Relaxed structures from a DFT study of interstitial H near the interface of amorphous Al2O3 on amorphous InGa3Zn2O8

They can include metastable forms and reference structures, such as a clean host or a free molecule. Learned potentials proposed many of the starting structures, and made any amorphous part.

A periodic cell (Al52Ga30HIn10O158Zn20, charge -1), relaxed in r2SCAN:
271
Lattice="11 0 0 0 11 0 0 0 25.3497" pbc="T T T"
Ga 8.374 3.893 0.235
O 7.872 9.361 0.234
O 0.29 9.894 0.281
In 2.517 3.888 0.436
Zn 7.571 0.323 0.713
Zn 3.613 0.664 0.686
O 5.632 7.175 0.77
Ga 9.591 9.072 0.936
Ga 5.543 5.217 0.98
Ga 3.419 7.324 1.026
O 5.78 3.174 1.218
O 3.684 5.456 1.16
O 8.943 5.455 1.166
O 1.503 7.713 1.204
In 10.976 6.173 1.254
O 8.986 2.811 1.617
O 2.995 2.279 1.682
Zn 10.932 2.859 1.704
O 3.294 10.086 1.726
O 0.358 0.974 1.764
Zn 1.441 9.7 1.907
O 8.986 10.539 2.136
O 6.273 0.336 2.17
O 0.787 4.458 2.333
O 9.866 7.777 2.337
Ga 6.023 2.074 2.633
O 5.994 5.481 2.821
Zn 8.3 6.373 2.794
O 3.913 7.801 2.795
O 7.259 7.971 3.127
Ga 10.284 0.363 3.166
Zn 8.694 3.625 3.305
Ga 5.612 7.268 3.325
Ga 2.816 2.004 3.465
Ga 3.838 9.838 3.458
In 7.287 9.995 3.464
O 0.373 9.813 3.6
O 7.272 2.407 3.949
O 4.642 2.508 3.892
O 0.972 6.714 3.89
Zn 4.78 4.549 3.95
Ga 10.715 8.05 3.97
O 2.843 0.328 4.115
Ga 1.281 4.805 4.089
O 9.984 1.848 4.269
O 8.707 5.201 4.323
Zn 2.813 7.131 4.401
O 5.42 9.763 4.378
O 1.744 2.94 4.576
O 3.11 5.194 4.713
O 8.656 10.66 4.928
O 2.972 8.926 5.063
Zn 1.598 10.338 5.137
Ga 8.284 1.49 5.239
O 5.135 7.213 5.156
Ga 5.461 2.408 5.612
O 5.897 4.221 5.646
O 10.004 7.956 5.632
Zn 10.704 2.879 5.832
O 0.517 4.681 5.828
Ga 4.68 8.875 5.99
O 6.649 1.133 6.181
In 7.801 4.965 6.243
Zn 4.801 5.855 6.421
O 8.758 2.83 6.512
In 2.406 3.866 6.59
Zn 10.739 6.298 6.614
In 9.08 9.519 6.688
O 0.49 10.284 6.653
O 4.012 2.45 6.77
O 4.57 10.48 6.989
O 7.034 9.103 7.129
O 0.908 2.4 7.392
O 1.365 7.054 7.391
O 9.216 5.652 7.517
Ga 6.349 10.786 7.522
O 6.315 5.999 7.639
Ga 0.843 8.729 7.712
Zn 1.485 0.546 7.76
O 3.641 5.11 7.778
O 4.232 8.067 7.785
O 8.659 0.161 8.109
Ga 4.41 1.954 8.495
In 7.976 2.237 8.477
O 10.123 8.822 8.468
Ga 3.867 9.809 8.643
Zn 2.89 6.753 8.712
O 6.089 1.228 8.752
In 6.229 7.808 8.779
O 2.017 9.57 8.802
O 3.136 0.739 8.904
Ga 5.393 4.857 8.981
O 7.061 4.009 9.118
Ga 0.264 2.694 9.15
Zn 8.71 5.18 9.317
O 9.562 3.188 9.535
O 5.575 9.765 9.513
O 0.165 0.816 9.62
O 4.426 3.322 9.726
O 1.528 3.89 9.685
Ga 9.518 10.885 9.788
O 4.875 6.404 9.944
O 7.904 7.198 9.872
Ga 9.627 7.841 9.941
Zn 1.831 10.982 10.33
O 10.124 6.173 10.482
O 1.989 7.014 10.504
Zn 6.275 0.255 10.603
O 8.175 0.966 10.598
Ga 2.92 3.249 10.785
O 9.829 9.443 11
In 0.9 5.345 11.223
O 3.014 9.782 11.25
O 2.316 1.628 11.448
In 9.082 2.579 11.673
Zn 8.028 6.416 11.832
Ga 4.888 6.578 11.801
Ga 2.276 8.24 11.848
O 10.95 3.461 11.996
O 5.268 1.021 12.073
O 2.837 4.477 12.1
O 6.373 7.58 12.109
O 8.16 4.495 12.179
H 5.328 5.155 12.258
Zn 3.604 0.175 12.471
O 10.249 1.015 12.83
Ga 1.016 1.56 12.8
O 3.633 7.473 12.897
Ga 10.002 9.169 12.877
O 0.749 8.35 13.023
O 8.715 7.844 13.13
O 0.46 5.665 13.309
Ga 6.161 1.797 13.448
Zn 4.182 4.379 13.448
O 1.94 0.066 13.493
O 8.009 2.112 13.622
Ga 6.954 8.435 13.608
Al 0.027 4.037 13.698
O 5.947 3.599 13.802
O 6.737 10.214 13.839
Al 7.792 4.059 13.857
O 1.22 2.811 14.098
Al 0.71 7.059 14.284
O 9.793 10.037 14.496
Ga 9.48 0.94 14.626
O 9.523 3.988 14.619
Al 3.807 7.513 14.739
O 7.518 5.62 14.773
O 4.273 5.719 14.964
O 5.841 7.656 15.026
O 3.418 9.309 15.055
Al 2.047 10.487 15.124
O 5.528 1.36 15.178
O 2.163 6.782 15.179
O 10.419 7.295 15.43
Al 6.545 10.916 15.409
O 3.28 3.452 15.507
Al 5.917 5.817 15.621
Al 8.826 6.513 15.7
Al 1.539 2.541 15.842
Al 2.618 5.13 15.836
O 8.146 0.396 15.981
O 2.354 0.963 16.035
O 10.568 1.894 15.958
Al 10.025 9.007 16.005
Al 4.814 2.77 16.117
O 0.875 4.298 16.132
O 8.312 8.236 16.068
O 0.767 9.66 16.059
Al 9.9 3.583 16.405
O 5.863 4.176 16.504
O 5.798 9.814 16.523
Al 6.647 8.23 16.733
Al 4.129 9.373 16.691
O 9.054 5.208 16.925
O 8.168 2.902 16.985
O 4.158 7.667 16.998
O 6.753 6.412 17.174
Al 7.39 4.449 17.368
Al 8.097 1.254 17.525
O 4.424 2 17.643
O 2.732 5.346 17.588
O 3.017 10.22 17.649
O 1.659 2.544 17.806
Al 1.27 9.647 17.776
Al 2.816 1.057 17.899
Al 2.995 7.002 18.142
O 10.285 9.133 18.092
O 10.409 3.482 18.23
Al 1.277 4.372 18.192
O 1.526 7.981 18.237
O 6.647 0.639 18.332
O 9.475 0.838 18.542
Al 0.049 1.82 18.544
O 6.967 8.573 18.46
O 1.01 0.208 18.603
O 0.227 5.762 18.567
Al 7.363 6.867 18.93
Al 10.87 7.457 18.942
Al 9.581 5.082 18.951
O 7.613 4.822 19.088
O 9.108 6.895 19.093
Al 5.251 1.598 19.191
Al 6.494 10.094 19.377
Al 9.566 10.25 19.357
O 3.532 0.964 19.655
O 4.858 9.373 19.689
O 3.575 6.833 19.783
O 1.971 4.273 20.021
O 6.077 2.948 20.124
O 6.076 6.478 20.099
O 8.067 10.077 20.245
O 0.579 1.895 20.27
Al 1.092 0.154 20.488
Al 6.255 4.735 20.521
O 5.834 0.5 20.627
O 2.234 9.761 20.603
O 9.885 4.725 20.678
O 0.303 7.518 20.668
Al 5.015 7.851 20.667
Al 3.906 10.514 20.675
Al 3.032 5.501 20.783
O 10.553 10.31 20.786
Al 1.413 3.069 21.211
O 4.466 4.625 21.382
Al 6.666 1.86 21.479
Al 0.148 5.847 21.524
Al 1.846 8.157 21.535
O 6.35 8.576 21.679
O 1.906 6.25 21.918
O 3.696 8.193 21.915
Al 7.711 9.57 21.91
O 8.348 2.352 21.985
O 7.287 4.893 22.04
O 2.783 2.462 22.239
Al 8.979 4.231 22.151
O 1.115 0.39 22.292
O 0.512 3.984 22.394
O 4.027 10.947 22.49
Al 10.734 10.171 22.603
Al 4.218 3.417 22.662
O 9.202 9.056 22.736
O 5.718 2.49 22.847
O 9.886 6.048 22.767
O 7.207 0.088 22.881
Al 2.585 0.84 23.048
O 0.921 8.818 23.047
Al 8.531 1.349 23.466
Al 6.665 5.76 23.465
O 5.089 6.377 23.481
Al 4.298 7.899 23.512
Al 5.477 10.79 23.542
Al 9.332 7.472 23.562
O 10.039 0.478 23.885
O 9.335 3.789 23.95
Al 0.103 3.972 24.071
O 7.667 7.101 24.068
O 5.453 9.138 24.19
O 4.101 3.489 24.427
O 2.17 0.569 24.706
O 2.964 8.003 24.661
Al 5.765 2.606 24.772
O 6.698 4.564 24.842
Al 1.137 8.38 24.792
O 5.182 0.872 24.902
O 7.596 1.921 24.873
O 0.978 5.17 25.006
O 10.347 7.698 25.003
O 0.564 2.601 25.094
Al 6.657 8.182 25.094
Al 0.456 0.752 25.237

A periodic cell (Al52Ga30HIn10O158Zn20, charge -1), relaxed in r2SCAN:
271
Lattice="11 0 0 0 11 0 0 0 25.3497" pbc="T T T"
Ga 8.346 3.89 0.223
O 7.854 9.358 0.241
O 0.272 9.898 0.299
In 2.486 3.892 0.434
Zn 7.57 0.317 0.721
Zn 3.593 0.67 0.699
O 5.6 7.177 0.754
Ga 9.572 9.078 0.947
Ga 5.519 5.217 0.957
Ga 3.413 7.327 1.014
O 8.931 5.454 1.134
O 5.767 3.171 1.212
O 3.662 5.456 1.16
O 1.495 7.721 1.21
In 10.962 6.184 1.264
O 8.968 2.797 1.589
O 2.975 2.286 1.681
Zn 10.911 2.856 1.709
O 0.352 0.976 1.775
O 3.275 10.113 1.761
Zn 1.427 9.702 1.924
O 8.974 10.545 2.141
O 6.256 0.314 2.167
O 0.771 4.457 2.315
O 9.847 7.788 2.354
Ga 6.016 2.055 2.612
Zn 8.275 6.388 2.743
O 5.986 5.487 2.792
O 3.909 7.819 2.778
O 7.236 7.986 3.102
Ga 10.278 0.359 3.175
Zn 8.678 3.625 3.264
Ga 5.598 7.267 3.308
Ga 2.794 1.98 3.456
Ga 3.828 9.862 3.484
In 7.271 9.999 3.487
O 0.371 9.824 3.628
O 0.951 6.726 3.849
O 7.271 2.393 3.922
O 4.63 2.479 3.863
Zn 4.76 4.518 3.876
Ga 10.701 8.064 3.987
Ga 1.267 4.819 4.059
O 2.814 0.327 4.164
O 8.697 5.21 4.247
O 10.003 1.862 4.256
Zn 2.794 7.133 4.33
O 5.402 9.785 4.421
O 1.747 2.956 4.554
O 3.112 5.205 4.642
O 8.681 10.659 4.918
O 5.137 7.227 5.138
O 2.943 8.904 5.057
Ga 8.314 1.495 5.207
Zn 1.579 10.314 5.196
Ga 5.47 2.389 5.569
O 5.87 4.205 5.574
O 10.079 8.024 5.687
Zn 10.698 2.947 5.833
O 0.536 4.731 5.792
Ga 4.607 8.842 6.005
O 6.663 1.111 6.13
In 7.772 4.955 6.142
Zn 4.791 5.838 6.355
O 8.759 2.857 6.451
In 2.459 3.853 6.5
Zn 10.786 6.322 6.649
O 4.043 2.389 6.749
In 9.157 9.576 6.728
O 0.587 10.295 6.795
O 4.55 10.426 7.033
O 7.135 9.132 7.216
O 0.98 2.536 7.362
O 9.172 5.707 7.354
Ga 6.329 10.764 7.418
O 1.347 7.092 7.501
O 6.308 5.968 7.562
O 3.644 5.086 7.706
Zn 1.536 0.667 7.814
O 4.252 8.037 7.798
Ga 0.843 8.761 7.899
O 8.915 0.273 8.022
In 8.056 2.18 8.43
Ga 4.449 1.846 8.463
O 6.152 1.123 8.718
Zn 2.936 6.722 8.684
O 10.092 8.957 8.691
In 6.231 7.746 8.757
Ga 3.887 9.781 8.761
O 3.17 0.663 8.946
Ga 5.446 4.776 8.867
O 7.107 3.933 8.973
O 2.077 9.411 9.028
Ga 0.385 2.869 9.137
Zn 8.75 5.124 9.132
O 0.362 1.029 9.47
O 9.63 3.234 9.473
O 4.51 3.256 9.632
O 5.583 9.65 9.625
Ga 9.785 10.962 9.697
O 1.704 3.981 9.767
O 10.434 6.09 9.848
O 7.878 6.958 9.78
O 4.924 6.237 9.903
Ga 9.587 7.694 9.969
O 8.312 0.927 10.536
Zn 1.675 10.835 10.465
Zn 6.366 0.212 10.58
O 2.398 6.917 10.733
Ga 3.109 3.301 10.808
In 0.87 5.445 11.112
O 10.808 10.153 11.053
O 3.124 9.839 11.335
O 2.452 1.752 11.551
In 9.134 2.629 11.593
Ga 4.373 6.364 11.681
Zn 7.809 6.412 11.73
O 9.291 7.988 11.756
O 0.004 3.574 11.895
O 5.346 1.105 11.995
O 3.536 4.644 12.028
Ga 2.386 8.34 11.993
O 8.245 4.543 12.145
O 6.045 7.017 12.279
Zn 3.681 0.264 12.48
Ga 10.267 9.316 12.578
Ga 1.092 1.597 12.825
O 10.287 1.268 12.889
O 3.579 7.428 13.079
O 0.876 8.406 13.11
O 0.638 5.662 13.218
Ga 6.149 1.912 13.396
O 1.95 0.091 13.519
O 7.992 2.159 13.594
Al 0.031 4.072 13.607
Ga 6.588 8.268 13.581
O 5.966 3.725 13.657
H 8.075 7.84 13.652
Al 7.815 4.116 13.814
Zn 4.078 4.169 13.783
O 6.336 10.076 13.767
O 1.28 2.917 14.077
Al 0.732 7.04 14.245
O 9.67 10.035 14.186
Ga 9.406 0.999 14.546
O 9.556 4.059 14.574
O 7.465 5.58 14.832
Al 3.722 7.475 14.907
O 5.501 1.413 15.122
O 4.185 5.677 15.091
O 10.25 7.279 15.138
O 3.293 9.274 15.141
O 5.709 7.605 15.153
Al 1.947 10.46 15.15
O 2.054 6.747 15.314
Al 6.41 10.868 15.305
O 3.275 3.413 15.531
Al 9.888 9.007 15.63
Al 5.86 5.783 15.675
Al 8.736 6.506 15.745
Al 1.435 2.509 15.85
O 8.063 0.339 15.862
O 10.531 1.91 15.884
Al 2.538 5.101 15.929
O 0.545 9.677 16.045
O 2.249 0.94 16.055
Al 4.782 2.708 16.2
O 0.841 4.272 16.181
O 8.31 8.259 16.151
Al 9.89 3.598 16.383
O 5.827 4.124 16.54
O 5.712 9.824 16.528
Al 6.603 8.247 16.751
Al 4.039 9.367 16.764
O 8.154 2.858 16.915
O 9.039 5.193 16.931
O 4.065 7.652 17.043
O 6.753 6.4 17.184
Al 8.047 1.194 17.449
Al 7.385 4.394 17.366
O 4.343 1.915 17.672
O 2.692 5.297 17.667
O 2.863 10.181 17.668
O 1.593 2.525 17.834
Al 1.073 9.606 17.812
Al 2.699 1.004 17.945
O 10.346 3.462 18.243
Al 2.912 6.977 18.184
O 1.452 7.937 18.227
O 6.609 0.624 18.32
Al 1.225 4.343 18.262
O 10.311 9.117 18.361
O 9.412 0.814 18.511
O 6.901 8.56 18.477
O 0.939 0.216 18.638
Al 10.977 1.812 18.593
O 0.178 5.738 18.626
Al 7.318 6.855 18.937
Al 9.534 5.053 18.994
Al 10.81 7.447 19.018
O 7.58 4.758 19.089
O 9.05 6.852 19.136
Al 5.189 1.552 19.217
Al 6.446 10.087 19.393
Al 9.517 10.272 19.434
O 3.46 0.919 19.694
O 4.799 9.359 19.686
O 3.522 6.824 19.815
O 6.012 2.918 20.131
O 1.937 4.255 20.064
O 6.026 6.444 20.085
O 0.52 1.901 20.309
O 8.005 10.067 20.273
Al 1.035 0.155 20.529
Al 6.211 4.704 20.516
O 5.799 0.475 20.626
O 2.143 9.732 20.624
O 9.851 4.69 20.718
O 0.257 7.478 20.737
Al 4.974 7.829 20.663
Al 3.819 10.452 20.7
Al 2.997 5.488 20.818
O 10.466 10.394 20.877
Al 1.389 3.048 21.25
O 4.437 4.612 21.393
Al 6.627 1.832 21.479
Al 0.127 5.806 21.579
Al 1.795 8.138 21.571
O 6.315 8.542 21.673
O 3.661 8.219 21.915
Al 7.671 9.545 21.932
O 8.306 2.335 21.98
O 7.243 4.88 22.037
O 1.891 6.241 21.965
Al 8.919 4.195 22.159
O 1.097 0.395 22.329
O 2.765 2.45 22.262
O 0.516 3.993 22.421
O 3.994 10.929 22.5
Al 4.197 3.409 22.672
Al 10.695 10.182 22.654
O 9.86 6.016 22.819
O 9.164 9.043 22.765
O 7.173 0.079 22.885
O 5.688 2.469 22.851
Al 2.571 0.835 23.073
O 0.885 8.822 23.075
Al 8.501 1.349 23.472
Al 6.629 5.766 23.453
O 5.051 6.379 23.468
Al 4.277 7.909 23.506
Al 5.448 10.793 23.547
Al 9.309 7.459 23.583
O 10.005 0.479 23.918
O 9.305 3.737 23.941
Al 0.068 3.979 24.085
O 7.635 7.098 24.069
O 5.438 9.139 24.186
O 4.084 3.495 24.436
O 2.151 0.565 24.729
O 2.947 8.017 24.661
Al 5.739 2.596 24.773
O 6.673 4.566 24.83
Al 1.118 8.387 24.811
O 5.145 0.871 24.905
O 7.557 1.91 24.874
O 0.949 5.179 25.011
O 10.324 7.702 25.024
O 0.549 2.606 25.1
Al 6.638 8.188 25.095
Al 0.439 0.757 25.255

A periodic cell (Al52Ga30HIn10O158Zn20, net moment 1 μB), relaxed in r2SCAN:
271
Lattice="11 0 0 0 11 0 0 0 25.3497" pbc="T T T"
Ga 8.364 3.92 0.231
O 7.877 9.385 0.212
O 0.286 9.908 0.281
In 2.51 3.906 0.445
Zn 7.586 0.341 0.725
Zn 3.606 0.676 0.688
O 5.598 7.194 0.698
Ga 9.589 9.094 0.929
Ga 5.539 5.235 0.958
Ga 3.444 7.349 0.998
O 8.954 5.478 1.14
O 5.792 3.196 1.204
O 3.683 5.474 1.154
O 1.52 7.732 1.189
In 10.992 6.195 1.257
O 8.978 2.83 1.602
O 2.992 2.287 1.672
Zn 10.921 2.862 1.706
O 3.296 10.091 1.716
O 0.36 0.983 1.77
Zn 1.441 9.709 1.907
O 8.988 10.561 2.128
O 6.273 0.351 2.173
O 0.803 4.456 2.307
O 9.869 7.802 2.325
Ga 6.038 2.095 2.616
O 6.012 5.513 2.788
Zn 8.302 6.408 2.754
O 3.938 7.818 2.775
O 7.255 8.008 3.067
Ga 10.285 0.375 3.175
Zn 8.703 3.671 3.28
Ga 5.628 7.287 3.331
Ga 3.857 9.855 3.44
Ga 2.821 2.006 3.455
In 7.292 10.019 3.473
O 0.38 9.828 3.604
O 0.95 6.715 3.841
O 4.645 2.538 3.856
O 7.282 2.456 3.931
Zn 4.779 4.574 3.897
Ga 10.71 8.066 3.965
O 2.866 0.334 4.12
Ga 1.27 4.81 4.065
O 10.006 1.886 4.262
O 8.732 5.252 4.289
Zn 2.794 7.133 4.308
O 5.423 9.764 4.391
O 1.753 2.948 4.571
O 3.11 5.214 4.665
O 8.691 10.691 4.913
O 2.961 8.902 5.034
Zn 1.61 10.33 5.126
Ga 8.314 1.533 5.206
O 5.183 7.216 5.157
Ga 5.483 2.447 5.558
O 5.905 4.255 5.609
O 10.067 8.006 5.656
O 0.527 4.712 5.812
Zn 10.705 2.921 5.851
Ga 4.634 8.847 5.966
O 6.653 1.135 6.088
In 7.827 4.999 6.194
Zn 4.823 5.847 6.399
O 8.752 2.88 6.495
In 2.448 3.873 6.519
Zn 10.765 6.327 6.61
O 4.035 2.417 6.724
In 9.143 9.585 6.698
O 0.593 10.296 6.715
O 4.552 10.439 6.996
O 7.106 9.155 7.199
O 0.953 2.469 7.426
Ga 6.338 10.811 7.372
O 9.203 5.738 7.495
O 1.341 7.041 7.523
O 6.342 5.988 7.637
Zn 1.566 0.627 7.69
O 3.667 5.079 7.745
O 4.242 8.031 7.765
Ga 0.872 8.746 7.795
O 8.829 0.267 8.085
Ga 4.442 1.902 8.435
In 8.036 2.247 8.481
O 10.132 8.887 8.511
O 6.129 1.162 8.69
Zn 2.927 6.708 8.686
Ga 3.881 9.761 8.668
In 6.211 7.808 8.755
O 3.137 0.72 8.881
Ga 5.455 4.819 8.93
O 2.066 9.457 8.953
Ga 0.365 2.731 9.192
O 7.131 4.005 9.168
Zn 8.775 5.169 9.263
O 9.659 3.25 9.548
O 5.497 9.673 9.641
O 0.229 0.886 9.748
O 4.509 3.272 9.661
O 1.608 3.952 9.821
Ga 9.578 10.929 9.787
O 4.884 6.295 9.941
Ga 9.534 7.91 9.945
O 7.816 7.276 9.97
Zn 1.881 0.008 10.324
O 10.126 6.247 10.401
Zn 6.314 0.223 10.531
O 8.206 1.016 10.594
O 2.284 6.899 10.719
Ga 3.075 3.321 10.79
O 9.773 9.479 11.027
In 0.803 5.406 11.196
O 2.991 9.83 11.341
O 2.442 1.739 11.515
In 9.172 2.627 11.636
Zn 7.766 6.338 11.731
Ga 4.295 6.435 11.698
Ga 2.184 8.342 11.938
O 5.316 1.029 12.023
O 3.538 4.652 12.02
O 10.998 3.567 12.098
O 8.117 4.462 12.155
O 5.99 6.929 12.392
Zn 3.643 0.217 12.499
H 5.935 4.033 12.537
Ga 1.053 1.553 12.779
O 10.259 1.118 12.872
Ga 9.819 9.097 12.868
O 3.458 7.509 13.037
O 8.449 7.837 12.998
O 0.61 8.339 13.008
O 0.785 5.658 13.321
Ga 6.223 1.767 13.377
O 5.838 3.675 13.437
O 1.942 0.065 13.513
Ga 6.679 8.274 13.507
O 7.996 2.208 13.699
Al 0.234 4.085 13.848
Zn 3.808 4.089 13.786
O 6.567 10.085 13.792
Al 7.993 4.095 13.865
O 1.46 2.807 14.032
Al 0.748 7.088 14.295
O 9.715 10.022 14.463
Ga 9.487 0.938 14.624
O 9.626 4.074 14.605
O 7.501 5.565 14.781
Al 3.752 7.524 14.843
O 4.187 5.699 15.008
O 5.55 1.413 15.106
O 5.778 7.615 15.089
O 3.409 9.328 15.124
Al 2.041 10.49 15.148
O 10.354 7.291 15.322
Al 6.5 10.864 15.346
O 2.105 6.863 15.352
O 3.316 3.443 15.575
Al 5.872 5.794 15.598
Al 8.791 6.507 15.708
Al 1.534 2.521 15.834
O 8.096 0.4 15.925
O 10.608 1.935 15.884
O 0.872 4.311 15.878
Al 2.544 5.181 15.911
Al 9.985 8.998 15.968
O 0.716 9.674 16.049
O 2.357 0.965 16.06
O 8.293 8.214 16.1
Al 4.82 2.697 16.196
Al 9.905 3.603 16.399
O 5.89 4.105 16.395
O 5.78 9.813 16.528
Al 6.62 8.21 16.743
Al 4.114 9.374 16.767
O 8.19 2.896 16.948
O 9.059 5.209 16.917
O 4.128 7.657 17.039
O 6.726 6.357 17.161
Al 7.39 4.445 17.337
Al 8.058 1.24 17.494
O 2.671 5.318 17.649
O 4.406 1.953 17.688
O 2.964 10.212 17.678
O 1.648 2.592 17.785
Al 1.214 9.642 17.782
Al 2.772 1.038 17.941
O 10.275 9.138 18.104
O 10.426 3.497 18.205
Al 2.952 7 18.177
O 1.489 7.977 18.247
O 6.631 0.627 18.331
Al 1.294 4.355 18.386
O 9.465 0.846 18.487
Al 0.026 1.829 18.547
O 6.928 8.533 18.467
O 0.993 0.24 18.585
O 0.216 5.751 18.589
Al 7.338 6.835 18.937
Al 9.558 5.08 18.965
Al 10.844 7.454 18.968
O 7.606 4.792 19.067
O 9.086 6.883 19.087
Al 5.236 1.561 19.237
Al 9.558 10.274 19.348
Al 6.472 10.061 19.399
O 4.809 9.362 19.641
O 3.489 0.951 19.69
O 3.551 6.814 19.803
O 6.071 2.914 20.139
O 1.975 4.266 20.099
O 6.047 6.44 20.089
O 8.065 10.098 20.22
O 0.572 1.924 20.256
Al 1.088 0.174 20.486
Al 6.233 4.702 20.538
O 5.813 0.463 20.627
Al 5.003 7.842 20.643
O 2.189 9.754 20.588
O 9.883 4.716 20.681
O 0.281 7.508 20.687
Al 3.871 10.47 20.689
O 10.54 10.348 20.776
Al 3.038 5.511 20.852
Al 1.398 3.044 21.274
O 4.462 4.598 21.389
Al 6.674 1.812 21.501
Al 1.822 8.17 21.546
Al 0.138 5.842 21.559
O 6.36 8.607 21.578
O 3.69 8.238 21.887
Al 7.712 9.591 21.892
O 8.352 2.359 21.971
O 7.279 4.891 22.031
O 1.896 6.272 21.952
Al 8.964 4.226 22.152
O 1.109 0.426 22.277
O 2.778 2.463 22.27
O 0.5 4 22.412
O 4.011 10.945 22.488
Al 10.722 10.199 22.602
Al 4.223 3.404 22.679
O 9.196 9.072 22.719
O 7.199 0.127 22.839
O 5.714 2.469 22.849
O 9.858 6.046 22.774
O 0.913 8.851 23.041
Al 2.58 0.836 23.06
Al 6.655 5.782 23.445
O 5.081 6.402 23.383
Al 8.547 1.391 23.474
Al 4.296 7.924 23.488
Al 5.471 10.822 23.532
Al 9.325 7.489 23.559
O 10.039 0.492 23.879
O 9.324 3.763 23.943
O 7.653 7.129 24.041
Al 0.089 3.976 24.091
O 5.474 9.156 24.133
O 4.109 3.506 24.435
O 2.965 8.028 24.634
O 2.16 0.559 24.709
Al 5.763 2.608 24.777
O 6.695 4.594 24.823
Al 1.137 8.403 24.788
O 5.169 0.88 24.901
O 7.584 1.926 24.87
O 0.972 5.182 25
O 10.349 7.715 24.99
O 0.564 2.604 25.094
Al 6.659 8.214 25.075
Al 0.455 0.761 25.25
